Relaxed structures from a DFT study of these cases:
- off-center B on Ir's site in Ir (Fm-3m)
- interstitial B in Ir (Fm-3m)

They can include metastable forms and reference structures, such as a clean host or a free molecule. Learned potentials proposed many of the starting structures, and made any amorphous part.

A periodic cell (1 B and 216 Ir atoms), relaxed in r2SCAN:
217
Lattice="0 11.5368 11.5368 11.5368 0 11.5368 11.5368 11.5368 0" pbc="T T T"
Ir 5.774 5.774 -0.001
Ir 7.691 7.691 0
Ir 9.608 9.608 -0.001
B 1.923 1.923 1.923
Ir 5.78 3.86 1.923
Ir 3.86 5.78 1.923
Ir 11.523 9.602 1.923
Ir 9.602 11.523 1.923
Ir 7.697 3.848 3.848
Ir 5.774 5.774 3.847
Ir 9.614 5.768 3.845
Ir 3.848 7.697 3.848
Ir 7.691 7.691 3.845
Ir 11.535 7.685 3.848
Ir 5.768 9.614 3.845
Ir 9.608 9.608 3.847
Ir 7.685 11.535 3.848
Ir 5.78 1.923 3.86
Ir 3.864 3.864 3.864
Ir 1.923 5.78 3.86
Ir 13.46 9.602 3.86
Ir 11.519 11.519 3.864
Ir 9.602 13.46 3.86
Ir 13.46 13.46 3.976
Ir 5.774 -0.001 5.774
Ir 3.86 1.923 5.78
Ir 5.774 3.847 5.774
Ir 9.614 3.845 5.768
Ir 1.923 3.86 5.78
Ir -0.001 5.774 5.774
Ir 3.847 5.774 5.774
Ir 7.692 5.769 5.769
Ir 11.537 5.768 5.768
Ir 5.769 7.692 5.769
Ir 9.613 7.69 5.769
Ir 3.845 9.614 5.768
Ir 7.69 9.613 5.769
Ir 11.535 9.608 5.774
Ir 15.384 9.608 5.774
Ir 5.768 11.537 5.768
Ir 9.608 11.535 5.774
Ir 13.46 11.523 5.78
Ir 11.523 13.46 5.78
Ir 9.608 15.384 5.774
Ir 7.691 0 7.691
Ir 3.848 3.848 7.697
Ir 7.691 3.845 7.691
Ir 11.535 3.848 7.685
Ir 5.769 5.769 7.692
Ir 9.613 5.769 7.69
Ir 0 7.691 7.691
Ir 3.845 7.691 7.691
Ir 7.691 7.691 7.691
Ir 11.537 7.691 7.691
Ir 15.382 7.691 7.691
Ir 5.769 9.613 7.69
Ir 9.613 9.613 7.692
Ir 13.46 9.615 7.693
Ir 17.306 9.613 7.692
Ir 3.848 11.535 7.685
Ir 7.691 11.537 7.691
Ir 11.535 11.535 7.697
Ir 15.385 11.535 7.697
Ir 9.615 13.46 7.693
Ir 13.46 13.46 7.698
Ir 17.304 13.46 7.693
Ir 7.691 15.382 7.691
Ir 11.535 15.385 7.697
Ir 9.613 17.306 7.692
Ir 13.46 17.304 7.693
Ir 9.608 -0.001 9.608
Ir 11.523 1.923 9.602
Ir 5.768 3.845 9.614
Ir 9.608 3.847 9.608
Ir 13.46 3.86 9.602
Ir 3.845 5.768 9.614
Ir 7.69 5.769 9.613
Ir 11.535 5.774 9.608
Ir 15.384 5.774 9.608
Ir 5.769 7.69 9.613
Ir 9.613 7.692 9.613
Ir 13.46 7.693 9.615
Ir 17.306 7.692 9.613
Ir -0.001 9.608 9.608
Ir 3.847 9.608 9.608
Ir 7.692 9.613 9.613
Ir 11.537 9.614 9.614
Ir 15.382 9.614 9.614
Ir 19.227 9.613 9.613
Ir 1.923 11.523 9.602
Ir 5.774 11.535 9.608
Ir 9.614 11.537 9.614
Ir 13.46 11.537 9.616
Ir 17.305 11.537 9.614
Ir 3.86 13.46 9.602
Ir 7.693 13.46 9.615
Ir 11.537 13.46 9.616
Ir 15.382 13.46 9.616
Ir 19.226 13.46 9.615
Ir 5.774 15.384 9.608
Ir 9.614 15.382 9.614
Ir 13.46 15.382 9.616
Ir 7.692 17.306 9.613
Ir 11.537 17.305 9.614
Ir 9.613 19.227 9.613
Ir 13.46 19.226 9.615
Ir 9.602 1.923 11.523
Ir 7.685 3.848 11.535
Ir 11.519 3.864 11.519
Ir 5.768 5.768 11.537
Ir 9.608 5.774 11.535
Ir 13.46 5.78 11.523
Ir 3.848 7.685 11.535
Ir 7.691 7.691 11.537
Ir 11.535 7.697 11.535
Ir 15.385 7.697 11.535
Ir 1.923 9.602 11.523
Ir 5.774 9.608 11.535
Ir 9.614 9.614 11.537
Ir 13.46 9.616 11.537
Ir 17.305 9.614 11.537
Ir 3.864 11.519 11.519
Ir 7.697 11.535 11.535
Ir 11.537 11.537 11.537
Ir 15.382 11.537 11.537
Ir 19.222 11.535 11.535
Ir 5.78 13.46 11.523
Ir 9.616 13.46 11.537
Ir 13.46 13.46 11.537
Ir 17.304 13.46 11.537
Ir 7.697 15.385 11.535
Ir 11.537 15.382 11.537
Ir 15.382 15.382 11.537
Ir 9.614 17.305 11.537
Ir 13.46 17.304 11.537
Ir 11.535 19.222 11.535
Ir 9.602 3.86 13.46
Ir 13.46 3.976 13.46
Ir 11.523 5.78 13.46
Ir 9.615 7.693 13.46
Ir 13.46 7.698 13.46
Ir 17.304 7.693 13.46
Ir 3.86 9.602 13.46
Ir 7.693 9.615 13.46
Ir 11.537 9.616 13.46
Ir 15.382 9.616 13.46
Ir 19.226 9.615 13.46
Ir 5.78 11.523 13.46
Ir 9.616 11.537 13.46
Ir 13.46 11.537 13.46
Ir 17.304 11.537 13.46
Ir 3.976 13.46 13.46
Ir 7.698 13.46 13.46
Ir 11.537 13.46 13.46
Ir 15.382 13.46 13.46
Ir 19.221 13.46 13.46
Ir 22.943 13.46 13.46
Ir 9.616 15.382 13.46
Ir 13.46 15.382 13.46
Ir 17.304 15.382 13.46
Ir 7.693 17.304 13.46
Ir 11.537 17.304 13.46
Ir 15.382 17.304 13.46
Ir 19.226 17.304 13.46
Ir 9.615 19.226 13.46
Ir 13.46 19.221 13.46
Ir 17.304 19.226 13.46
Ir 13.46 22.943 13.46
Ir 9.608 5.774 15.384
Ir 7.691 7.691 15.382
Ir 11.535 7.697 15.385
Ir 5.774 9.608 15.384
Ir 9.614 9.614 15.382
Ir 13.46 9.616 15.382
Ir 7.697 11.535 15.385
Ir 11.537 11.537 15.382
Ir 15.382 11.537 15.382
Ir 9.616 13.46 15.382
Ir 13.46 13.46 15.382
Ir 17.304 13.46 15.382
Ir 11.537 15.382 15.382
Ir 15.382 15.382 15.382
Ir 19.222 15.385 15.385
Ir 23.056 15.4 15.4
Ir 13.46 17.304 15.382
Ir 17.305 17.305 15.382
Ir 15.385 19.222 15.385
Ir 15.4 23.056 15.4
Ir 9.613 7.692 17.306
Ir 13.46 7.693 17.304
Ir 7.692 9.613 17.306
Ir 11.537 9.614 17.305
Ir 9.614 11.537 17.305
Ir 13.46 11.537 17.304
Ir 7.693 13.46 17.304
Ir 11.537 13.46 17.304
Ir 15.382 13.46 17.304
Ir 19.226 13.46 17.304
Ir 13.46 15.382 17.304
Ir 17.305 15.382 17.305
Ir 15.382 17.305 17.305
Ir 19.227 17.306 17.306
Ir 13.46 19.226 17.304
Ir 17.306 19.227 17.306
Ir 9.613 9.613 19.227
Ir 13.46 9.615 19.226
Ir 11.535 11.535 19.222
Ir 9.615 13.46 19.226
Ir 13.46 13.46 19.221
Ir 17.304 13.46 19.226
Ir 15.385 15.385 19.222
Ir 13.46 17.304 19.226
Ir 17.306 17.306 19.227
Ir 19.228 19.228 19.228
Ir 13.46 13.46 22.943
Ir 15.4 15.4 23.056
Ir 23.056 23.056 23.056

A periodic cell (1 B and 215 Ir atoms), relaxed in r2SCAN:
216
Lattice="0 11.5368 11.5368 11.5368 0 11.5368 11.5368 11.5368 0" pbc="T T T"
Ir 5.779 5.779 0
Ir 3.843 1.924 1.922
Ir 1.935 3.856 1.935
Ir 3.847 5.77 1.925
Ir 7.692 5.766 1.925
Ir 5.766 7.69 1.926
Ir 9.614 7.694 1.923
Ir 7.693 9.61 1.923
Ir 9.618 11.508 1.919
Ir 11.537 13.424 1.979
Ir 3.848 0 3.848
Ir 1.922 1.924 3.843
Ir 3.847 3.841 3.847
Ir 7.69 3.845 3.846
Ir 1.925 5.77 3.847
Ir 5.769 5.767 3.847
Ir 9.612 5.766 3.845
Ir 3.847 7.692 3.847
Ir 7.694 7.693 3.843
Ir 5.767 9.613 3.848
Ir 9.613 9.61 3.843
Ir 7.689 11.537 3.848
Ir 11.537 11.517 3.833
Ir 5.768 0.003 5.768
Ir 5.768 3.844 5.768
Ir 0 5.779 5.779
Ir 3.847 5.767 5.769
Ir 7.69 5.767 5.768
Ir 11.537 5.779 5.758
Ir 1.926 7.69 5.766
Ir 5.768 7.69 5.768
Ir 9.611 7.69 5.77
Ir 3.848 9.613 5.767
Ir 7.689 9.613 5.77
Ir 11.537 9.612 5.767
Ir 15.384 9.613 5.77
Ir 9.614 11.534 5.768
Ir 13.46 11.534 5.768
Ir 7.694 13.46 5.769
Ir 11.537 13.459 5.768
Ir 15.38 13.46 5.769
Ir 9.613 15.383 5.772
Ir 13.46 15.383 5.772
Ir 7.689 0 7.689
Ir 9.615 1.924 7.694
Ir 3.846 3.845 7.69
Ir 7.69 3.841 7.69
Ir 11.537 3.868 7.675
Ir 1.925 5.766 7.692
Ir 5.768 5.767 7.69
Ir 9.612 5.77 7.689
Ir 13.461 5.77 7.689
Ir 3.843 7.693 7.694
Ir 7.69 7.692 7.69
Ir 11.537 7.69 7.695
Ir 15.384 7.692 7.69
Ir 1.923 9.61 7.693
Ir 5.77 9.613 7.689
Ir 9.615 9.614 7.691
Ir 13.459 9.614 7.691
Ir 17.303 9.613 7.689
Ir 3.848 11.537 7.689
Ir 7.693 11.538 7.693
Ir 11.537 11.537 7.691
Ir 15.381 11.538 7.693
Ir 5.769 13.46 7.694
Ir 9.615 13.459 7.691
Ir 13.459 13.459 7.691
Ir 17.305 13.46 7.694
Ir 7.69 15.381 7.69
Ir 11.537 15.381 7.693
Ir 9.612 17.303 7.692
Ir 11.537 19.227 7.693
Ir 7.694 1.924 9.615
Ir 9.602 3.856 9.602
Ir 3.845 5.766 9.612
Ir 7.689 5.77 9.612
Ir 11.537 5.761 9.616
Ir 15.384 5.77 9.612
Ir 1.923 7.694 9.614
Ir 5.77 7.69 9.611
Ir 9.614 7.692 9.614
Ir 13.46 7.692 9.614
Ir 3.843 9.61 9.613
Ir 7.691 9.614 9.615
Ir 11.537 9.613 9.614
Ir 15.383 9.614 9.615
Ir 1.919 11.508 9.618
Ir 5.768 11.534 9.614
Ir 9.614 11.536 9.614
Ir 13.46 11.536 9.614
Ir 17.306 11.534 9.614
Ir 7.691 13.459 9.615
Ir 11.537 13.459 9.614
Ir 15.382 13.459 9.615
Ir 5.772 15.383 9.613
Ir 9.615 15.383 9.615
Ir 13.459 15.383 9.615
Ir 17.301 15.383 9.613
Ir 7.692 17.303 9.612
Ir 11.537 17.308 9.615
Ir 11.537 21.169 9.641
B 11.537 1.37 11.537
Ir 7.675 3.868 11.537
Ir 11.537 3.856 11.537
Ir 15.399 3.868 11.537
Ir 5.758 5.779 11.537
Ir 9.616 5.761 11.537
Ir 13.458 5.761 11.537
Ir 7.695 7.69 11.537
Ir 11.537 7.691 11.537
Ir 15.379 7.69 11.537
Ir 5.767 9.612 11.537
Ir 9.614 9.613 11.537
Ir 13.46 9.613 11.537
Ir 17.307 9.612 11.537
Ir 3.833 11.517 11.537
Ir 7.691 11.537 11.537
Ir 11.537 11.537 11.537
Ir 15.383 11.537 11.537
Ir 19.24 11.517 11.537
Ir 1.979 13.424 11.537
Ir 21.094 13.424 11.537
Ir 5.768 13.459 11.537
Ir 9.614 13.459 11.537
Ir 13.459 13.459 11.537
Ir 17.306 13.459 11.537
Ir 7.693 15.381 11.537
Ir 11.537 15.383 11.537
Ir 15.38 15.381 11.537
Ir 9.615 17.308 11.537
Ir 13.458 17.308 11.537
Ir 7.693 19.227 11.537
Ir 15.381 19.227 11.537
Ir 11.537 19.251 11.537
Ir 9.641 21.169 11.537
Ir 13.432 21.169 11.537
Ir 11.537 21.169 13.432
Ir 7.689 5.77 13.461
Ir 11.537 5.761 13.458
Ir 9.614 7.692 13.46
Ir 13.46 7.692 13.46
Ir 7.691 9.614 13.459
Ir 11.537 9.613 13.46
Ir 15.383 9.614 13.459
Ir 5.768 11.534 13.46
Ir 9.614 11.536 13.46
Ir 13.46 11.536 13.46
Ir 17.306 11.534 13.46
Ir 7.691 13.459 13.459
Ir 11.537 13.459 13.459
Ir 15.382 13.459 13.459
Ir 19.23 13.461 13.459
Ir 5.772 15.383 13.46
Ir 9.615 15.383 13.459
Ir 13.459 15.383 13.459
Ir 17.301 15.383 13.46
Ir 21.139 15.393 13.471
Ir 11.537 17.308 13.458
Ir 15.382 17.303 13.462
Ir 13.46 19.231 13.46
Ir 17.307 19.227 13.463
Ir 15.38 21.147 13.46
Ir 13.456 23.045 13.456
Ir 11.537 3.868 15.399
Ir 9.612 5.77 15.384
Ir 7.69 7.692 15.384
Ir 11.537 7.69 15.379
Ir 5.77 9.613 15.384
Ir 9.615 9.614 15.383
Ir 13.459 9.614 15.383
Ir 7.693 11.538 15.381
Ir 11.537 11.537 15.383
Ir 15.381 11.538 15.381
Ir 5.769 13.46 15.38
Ir 9.615 13.459 15.382
Ir 13.459 13.459 15.382
Ir 17.305 13.46 15.38
Ir 21.152 13.461 15.38
Ir 11.537 15.381 15.38
Ir 15.383 15.381 15.383
Ir 19.227 15.378 15.384
Ir 13.462 17.303 15.382
Ir 17.305 17.304 15.384
Ir 11.537 19.227 15.381
Ir 15.38 19.23 15.38
Ir 13.46 21.147 15.38
Ir 7.689 9.613 17.303
Ir 11.537 9.612 17.307
Ir 9.614 11.534 17.306
Ir 13.46 11.534 17.306
Ir 17.305 11.54 17.305
Ir 7.694 13.46 17.305
Ir 11.537 13.459 17.306
Ir 15.38 13.46 17.305
Ir 9.613 15.383 17.301
Ir 13.46 15.383 17.301
Ir 17.305 15.38 17.305
Ir 15.384 17.304 17.305
Ir 19.227 17.304 17.306
Ir 13.463 19.227 17.307
Ir 17.305 19.227 17.305
Ir 21.147 19.227 17.303
Ir 11.537 11.517 19.24
Ir 13.459 13.461 19.23
Ir 15.384 15.378 19.227
Ir 17.306 17.304 19.227
Ir 19.23 19.23 19.23
Ir 21.15 21.147 19.23
Ir 11.537 13.424 21.094
Ir 13.471 15.393 21.139
Ir 17.303 19.227 21.147
Ir 15.38 13.461 21.152
Ir 21.15 19.231 21.15
Ir 19.23 21.147 21.15
Ir 21.154 23.045 21.154
